Relaxed structures: F-43m ZnSe(100) on Fd-3m MgIn2S4(100)

4 cells of ZnSe(100) on 1 of MgIn2S4(100), with [01-1] along [011]; the film is strained by −4.7% and −4.7% in the plane and +5.2% along its normal. The learned potential PET-MAD placed the film on the substrate, for up to three pairs of terminations. DFT then relaxed up to 6 Å on each side of the interface, with the rest of the substrate held and the rest of the film rigid, and the same atoms of each slab alone.

The strained slab of F-43m ZnSe(100) alone (28 Se and 28 Zn atoms), relaxed in r2SCAN+rVV10:
56
Lattice="7.6116 0 0 0 7.6116 0 0 0 34.56" pbc="T T F"
Se 0.14 1.926 6.639
Se 3.946 5.731 6.639
Zn 1.578 1.933 8.417
Zn 6.311 1.932 8.415
Zn 2.505 5.738 8.415
Zn 5.384 5.739 8.417
Se 2.043 0.029 9.843
Se 5.847 0.029 9.843
Se 2.041 3.835 9.843
Se 5.848 3.834 9.843
Zn 0.14 0.003 11.339
Zn 3.945 0.051 11.341
Zn 3.945 3.808 11.339
Zn 0.139 3.857 11.341
Se 0.138 1.929 12.813
Se 3.944 1.93 12.836
Se 0.138 5.736 12.836
Se 3.944 5.735 12.813
Zn 2.041 1.929 14.309
Zn 5.847 1.929 14.309
Zn 2.041 5.735 14.309
Zn 5.847 5.735 14.309
Se 2.041 0.027 15.794
Se 5.847 0.027 15.794
Se 2.041 3.832 15.794
Se 5.847 3.832 15.794
Zn 0.138 0.027 17.279
Zn 3.944 0.027 17.279
Zn 0.138 3.832 17.279
Zn 3.944 3.832 17.279
Se 0.138 1.929 18.764
Se 3.944 1.929 18.764
Se 0.138 5.735 18.764
Se 3.944 5.735 18.764
Zn 2.041 1.929 20.249
Zn 5.847 1.929 20.249
Zn 2.041 5.735 20.249
Zn 5.847 5.735 20.249
Se 2.041 0.027 21.734
Se 5.847 0.027 21.734
Se 2.041 3.832 21.734
Se 5.847 3.832 21.734
Zn 0.121 0.029 23.215
Zn 3.962 0.027 23.217
Zn 0.157 3.833 23.217
Zn 3.927 3.835 23.215
Se 0.136 1.93 24.716
Se 3.939 1.93 24.711
Se 0.134 5.736 24.711
Se 3.941 5.735 24.716
Zn 2.041 1.483 26.136
Zn 5.842 2.366 26.135
Zn 5.847 5.289 26.136
Zn 2.037 6.171 26.135
Se 2.029 0.02 27.889
Se 5.835 3.826 27.889

The interface (14 In, 7 Mg, 28 S, 28 Se and 28 Zn atoms), relaxed in r2SCAN+rVV10:
105
Lattice="7.6116 0 0 0 7.6116 0 0 0 53.76" pbc="T T F"
S 5.643 0.516 6.879
S 2.024 3.241 7.327
In 3.841 1.773 7.651
Mg 6.57 0.063 9.017
In 1.961 3.844 9.768
S 3.935 5.583 9.769
S 7.596 5.63 10.024
S 7.507 2.088 10.131
S 3.897 1.944 10.186
In 5.653 3.881 10.383
Mg 3.842 7.392 11.425
S 1.859 3.844 12.513
In 0.074 1.936 12.715
In 0.106 5.737 12.708
S 1.84 0.024 12.795
S 5.882 7.595 12.789
S 5.902 3.853 12.859
Mg 3.806 3.806 14.066
S 0 1.8 15.338
S 0 5.811 15.338
In 1.903 0 15.411
In 5.709 0 15.411
S 3.806 1.8 15.484
S 3.806 5.811 15.484
Mg 0 3.806 16.757
S 2.006 0 18.029
S 5.606 0 18.029
In 3.806 1.903 18.102
In 3.806 5.709 18.102
S 2.006 3.806 18.175
S 5.606 3.806 18.175
Mg 0 0 19.448
S 7.589 2.072 20.683
S 3.793 5.614 20.713
S 3.805 2.041 20.76
In 1.876 3.861 20.801
In 5.699 3.87 20.82
S 7.589 5.659 20.939
Mg 3.865 7.582 22.126
In 7.58 1.84 23.187
S 1.711 3.785 23.387
S 5.83 3.798 23.454
S 1.841 0.118 23.561
S 5.792 0.128 23.649
In 7.567 5.88 23.618
Mg 3.743 2.721 24.177
S 0.417 5.697 26.126
S 3.735 1.568 26.246
In 2.086 7.385 26.566
Zn 6.54 5.95 27.995
Zn 2.813 2.524 28.092
Se 6.13 0.499 28.734
Se 6.113 3.828 28.79
Se 2.383 4.617 28.879
Se 2.225 0.43 29.099
Zn 0.413 4.138 30.27
Zn 4.381 0.307 30.368
Zn 4.302 4.22 30.355
Zn 0.176 0.36 30.471
Se 4.209 2.264 31.818
Se 0.407 2.298 31.864
Se 0.386 6.021 31.85
Se 4.241 6.074 31.89
Zn 2.325 2.261 33.336
Zn 6.095 2.277 33.334
Zn 2.294 6.077 33.332
Zn 6.135 6.069 33.367
Se 2.311 0.365 34.828
Se 6.117 0.365 34.828
Se 2.311 4.17 34.828
Se 6.117 4.17 34.828
Zn 0.408 0.365 36.313
Zn 4.214 0.365 36.313
Zn 0.408 4.17 36.313
Zn 4.214 4.17 36.313
Se 0.408 2.268 37.798
Se 4.214 2.268 37.798
Se 0.408 6.073 37.798
Se 4.214 6.073 37.798
Zn 2.311 2.268 39.283
Zn 6.117 2.268 39.283
Zn 2.311 6.073 39.283
Zn 6.117 6.073 39.283
Se 2.311 0.365 40.767
Se 6.117 0.365 40.767
Se 2.311 4.17 40.767
Se 6.117 4.17 40.767
Zn 0.408 0.365 42.252
Zn 4.214 0.365 42.252
Zn 0.408 4.17 42.252
Zn 4.214 4.17 42.252
Se 0.403 2.282 43.732
Se 4.21 2.253 43.736
Se 0.405 6.059 43.736
Se 4.209 6.088 43.732
Zn 2.304 2.267 45.232
Zn 6.116 2.265 45.234
Zn 2.31 6.071 45.234
Zn 6.11 6.073 45.232
Se 1.993 0.363 46.765
Se 6.414 0.361 46.77
Se 2.609 4.167 46.77
Se 5.799 4.169 46.765
Zn 4.203 0.359 46.938
Zn 0.398 4.164 46.938

The strained slab of F-43m ZnSe(100) alone (28 Se and 28 Zn atoms), relaxed in r2SCAN+rVV10:
56
Lattice="7.6116 0 0 0 7.6116 0 0 0 32" pbc="T T F"
Zn 2.284 2.248 6.827
Zn 6.089 6.053 6.827
Se 2.284 0.027 7.02
Se 6.09 0.663 7.02
Se 6.091 3.833 7.02
Se 2.285 4.468 7.02
Zn 0.381 0.344 8.555
Zn 4.187 0.343 8.556
Zn 0.382 4.15 8.556
Zn 4.188 4.149 8.555
Se 0.398 2.246 10.058
Se 4.168 2.246 10.058
Se 0.363 6.053 10.058
Se 4.204 6.051 10.058
Zn 6.089 2.246 11.531
Zn 2.283 6.052 11.531
Zn 2.283 2.246 11.554
Zn 6.089 6.052 11.554
Se 2.28 0.343 13.028
Se 6.086 0.343 13.028
Se 2.28 4.149 13.028
Se 6.086 4.149 13.028
Zn 0.377 0.343 14.513
Zn 4.183 0.343 14.513
Zn 0.377 4.149 14.513
Zn 4.183 4.149 14.513
Se 0.377 2.246 15.998
Se 4.183 2.246 15.998
Se 0.377 6.052 15.998
Se 4.183 6.052 15.998
Zn 2.28 2.246 17.483
Zn 6.086 2.246 17.483
Zn 2.28 6.052 17.483
Zn 6.086 6.052 17.483
Se 2.28 0.343 18.968
Se 6.086 0.343 18.968
Se 2.28 4.149 18.968
Se 6.086 4.149 18.968
Zn 0.377 0.343 20.453
Zn 4.183 0.343 20.453
Zn 0.377 4.149 20.453
Zn 4.183 4.149 20.453
Se 4.18 2.231 21.936
Se 0.372 2.26 21.932
Se 0.374 6.037 21.936
Se 4.178 6.066 21.932
Zn 2.273 2.245 23.432
Zn 6.085 2.243 23.434
Zn 2.279 6.049 23.434
Zn 6.079 6.051 23.432
Se 1.962 0.341 24.965
Se 6.384 0.34 24.971
Se 2.578 4.145 24.971
Se 5.768 4.147 24.965
Zn 4.173 0.337 25.138
Zn 0.367 4.143 25.138
